Relaxed surfaces of TiRh3 (Pm-3m)

Miller indices refer to the conventional cell with roughly a = 3.8 Å. A slab's termination, or an adsorbate's site, needn't be the most stable one. Unless it was free, the lattice is the bulk crystal's, which may come from another functional.

A (111) slab (12 Rh and 4 Ti atoms), relaxed in RPBE:
16
Lattice="5.4776 0 0 2.7388 4.7438 0 0 0 21.4087" pbc="T T F"
Rh 4.119 2.378 7.386
Rh 6.836 2.378 7.386
Rh 5.478 4.731 7.386
Ti 0 0 7.557
Ti 5.478 3.163 9.457
Rh 1.367 0.789 9.602
Rh 4.111 0.789 9.602
Rh 2.739 3.165 9.602
Rh 5.478 1.578 11.807
Rh 4.106 3.955 11.807
Rh 6.85 3.955 11.807
Ti 2.739 1.581 11.952
Ti 0 0 13.852
Rh 2.739 0.013 14.023
Rh 1.38 2.365 14.023
Rh 4.097 2.365 14.023

A (111) slab with N added as an adsorbate (1 N, 12 Rh and 4 Ti atoms), relaxed in RPBE with the first 8 atoms held:
17
Lattice="5.4776 0 0 2.7388 4.7438 0 0 0 21.4087" pbc="T T F"
Rh 4.119 2.378 6.136
Rh 6.836 2.378 6.136
Rh 5.478 4.731 6.136
Ti 0 0 6.307
Ti 5.478 3.163 8.207
Rh 1.367 0.789 8.352
Rh 4.111 0.789 8.352
Rh 2.739 3.165 8.352
Ti 2.739 1.581 10.645
Rh 5.478 1.585 10.575
Rh 4.111 3.951 10.575
Rh 6.844 3.951 10.575
Ti 0 0 12.551
Rh 4.124 2.381 12.877
Rh 6.831 2.381 12.877
Rh 5.478 4.725 12.877
N 2.739 1.581 13.916

A (111) slab with N added as an adsorbate (1 N, 12 Rh and 4 Ti atoms), relaxed in RPBE with the first 8 atoms held:
17
Lattice="5.4776 0 0 2.7388 4.7438 0 0 0 21.4087" pbc="T T F"
Rh 4.119 2.378 6.136
Rh 6.836 2.378 6.136
Rh 5.478 4.731 6.136
Ti 0 0 6.307
Ti 5.478 3.163 8.207
Rh 1.367 0.789 8.352
Rh 4.111 0.789 8.352
Rh 2.739 3.165 8.352
Rh 4.111 3.952 10.533
Rh 5.473 1.598 10.557
Rh 6.831 3.949 10.557
Ti 2.729 1.587 10.676
Ti 5.453 0.014 12.731
Rh 1.417 2.344 12.719
Rh 2.802 0.012 12.809
Rh 4.13 2.312 12.809
N 4.078 3.971 13.823

A (111) slab with O added as an adsorbate (1 O, 12 Rh and 4 Ti atoms), relaxed in RPBE with the first 8 atoms held:
17
Lattice="5.4776 0 0 2.7388 4.7438 0 0 0 21.4087" pbc="T T F"
Rh 4.119 2.378 6.136
Rh 6.836 2.378 6.136
Rh 5.478 4.731 6.136
Ti 0 0 6.307
Ti 5.478 3.163 8.207
Rh 1.367 0.789 8.352
Rh 4.111 0.789 8.352
Rh 2.739 3.165 8.352
Rh 4.117 3.948 10.536
Rh 5.473 1.587 10.561
Rh 6.84 3.955 10.561
Ti 2.733 1.584 10.652
Ti 5.468 0.006 12.712
Rh 1.411 2.348 12.71
Rh 2.819 0.035 12.801
Rh 4.118 2.285 12.801
O 3.992 4.02 13.909

A (111) slab with O added as an adsorbate (1 O, 12 Rh and 4 Ti atoms), relaxed in RPBE with the first 8 atoms held:
17
Lattice="5.4776 0 0 2.7388 4.7438 0 0 0 21.4087" pbc="T T F"
Rh 4.119 2.378 6.136
Rh 6.836 2.378 6.136
Rh 5.478 4.731 6.136
Ti 0 0 6.307
Ti 5.478 3.163 8.207
Rh 1.367 0.789 8.352
Rh 4.111 0.789 8.352
Rh 2.739 3.165 8.352
Rh 6.811 3.932 10.548
Rh 5.456 1.567 10.554
Rh 4.084 3.941 10.554
Ti 2.732 1.577 10.666
Rh 4.063 2.345 12.725
Rh 6.811 2.388 12.79
Rh 5.474 4.705 12.79
Ti 8.183 4.724 12.76
O 1.179 0.681 14.003

A (111) slab with O added as an adsorbate (1 O, 12 Rh and 4 Ti atoms), relaxed in RPBE with the first 8 atoms held:
17
Lattice="5.4776 0 0 2.7388 4.7438 0 0 0 21.4087" pbc="T T F"
Rh 4.119 2.378 6.136
Rh 6.836 2.378 6.136
Rh 5.478 4.731 6.136
Ti 0 0 6.307
Ti 5.478 3.163 8.207
Rh 1.367 0.789 8.352
Rh 4.111 0.789 8.352
Rh 2.739 3.165 8.352
Rh 5.478 1.593 10.53
Rh 4.118 3.947 10.53
Rh 6.837 3.947 10.53
Ti 2.739 1.581 10.651
Rh 2.739 0.011 12.706
Rh 1.379 2.367 12.706
Rh 4.099 2.367 12.706
Ti 0 0 12.974
O 0 0 14.632
